Relaxed point defects in NiAlAsO5 (Pnma)

Each is one defect in a periodic cell, named by the atoms that it adds and removes. Nearby atoms may have rearranged, and its site needn't be the most stable one. Unless it was free, the lattice is the bulk crystal's, which may come from another functional.

One O vacancy (Al16As16Ni16O79), relaxed in r2SCAN+U:
127
Lattice="-7.131 6.3966 -7.5481 -14.262 12.7932 0 14.262 0 15.0962" pbc="T T T"
Al -8.231 7.996 -5.471
Al -15.305 14.393 -5.455
Ni -3.561 6.37 -3.753
O -9.35 11.19 -3.774
O -16.486 17.584 -3.756
O -7.672 7.996 -3.729
O -14.813 14.392 -3.684
As -6.325 7.996 -2.779
As -13.42 14.393 -2.798
O -4.298 4.796 -2.539
O -11.433 11.184 -2.549
O -2.614 2.923 -1.972
O -2.622 6.666 -1.979
O -9.752 9.328 -1.989
O -9.769 13.084 -1.941
O -6.19 6.67 -1.77
O -6.19 9.321 -1.771
O -13.276 13.072 -1.765
O -13.276 15.713 -1.765
Al -2.522 4.791 -1.669
Al -9.656 11.233 -1.685
O -7.864 11.19 -1.218
O -14.99 17.577 -1.211
As -2.74 7.996 -0.96
As -10.092 14.393 -0.825
O -4.121 7.996 -0.057
O -1.334 1.599 0.034
O -8.477 7.996 0.007
Ni -7.14 9.598 0.012
O -5.796 11.194 0.007
Ni -14.241 12.79 -0.003
Ni -7.181 12.814 -0.016
Ni -14.241 15.995 -0.003
O -12.912 17.602 0.001
O -3.023 4.787 0.086
O -10.142 11.15 0.082
As -4.409 4.799 0.991
As -11.524 11.17 0.977
O 0.843 1.599 1.126
O -6.402 7.996 1.235
Al -4.608 7.996 1.713
O -0.904 3.45 1.789
O -0.93 6.113 1.782
O -8.085 9.86 1.792
O -8.098 12.511 1.783
Al -11.777 14.392 1.868
O -4.5 6.126 2.011
O -4.5 9.866 2.011
O -11.607 12.529 1.966
Al -8.199 14.392 2.02
O -11.608 16.256 1.966
Al -1.043 7.996 2.084
O -2.825 7.996 2.56
O -9.994 14.393 2.552
As -0.825 4.79 2.807
As -7.969 11.192 2.804
O 0.555 4.778 3.716
O -6.589 11.179 3.71
O 2.206 1.599 3.787
Ni 3.57 3.225 3.795
Ni -3.54 6.416 3.813
Ni 3.565 6.405 3.795
O -4.91 7.996 3.766
O -0.545 7.996 3.834
Ni -3.54 9.576 3.812
O -2.219 11.198 3.773
Ni -3.58 12.787 3.791
O -7.704 14.392 3.808
O -9.355 17.598 3.792
As -6.333 14.393 4.728
As 0.819 7.996 4.756
O 2.833 4.799 5.009
O -4.302 11.205 4.998
Al 1.034 4.804 5.485
Al -6.086 11.2 5.463
O 4.509 2.929 5.569
O 4.516 6.672 5.577
O -2.638 9.304 5.606
O -2.622 13.06 5.56
O 0.94 6.669 5.773
O 0.94 9.322 5.773
O -6.218 13.068 5.755
O -6.218 15.717 5.755
Al 4.609 4.804 5.879
Al -2.525 11.155 5.863
O -0.733 11.198 6.33
O -7.859 17.604 6.338
As 4.4 7.996 6.599
As -2.736 14.392 6.573
Ni 7.131 0.003 7.549
Ni 7.131 3.195 7.549
O 3.019 7.996 7.499
Ni -0.05 9.574 7.532
O -4.111 14.392 7.495
O -5.782 17.579 7.549
O 5.783 1.599 7.562
O 4.108 4.808 7.634
O -1.398 7.996 7.583
O -3.011 11.237 7.63
O 1.335 11.194 7.556
Ni -0.009 12.79 7.56
As 2.722 4.796 8.539
As -4.393 11.218 8.525
O 7.863 1.599 8.767
O 0.719 7.996 8.76
O 6.201 3.482 9.331
O 6.227 6.145 9.337
Al 2.494 7.996 9.254
O -0.967 9.877 9.331
O -0.954 12.528 9.341
Al -4.611 14.392 9.255
O 2.608 6.125 9.555
O 2.608 9.867 9.556
O -4.524 12.52 9.57
O -4.525 16.265 9.57
O 4.277 7.996 10.111
O -2.836 14.393 10.119
As 6.306 4.806 10.355
As -0.838 11.196 10.352
O 9.349 1.599 11.334
Ni 10.696 3.19 11.344
O 7.686 4.818 11.264
O 2.202 7.996 11.319
Ni 3.551 9.601 11.339
O 0.542 11.209 11.258
Al 8.164 4.791 13.033
Al 1.045 11.189 13.011
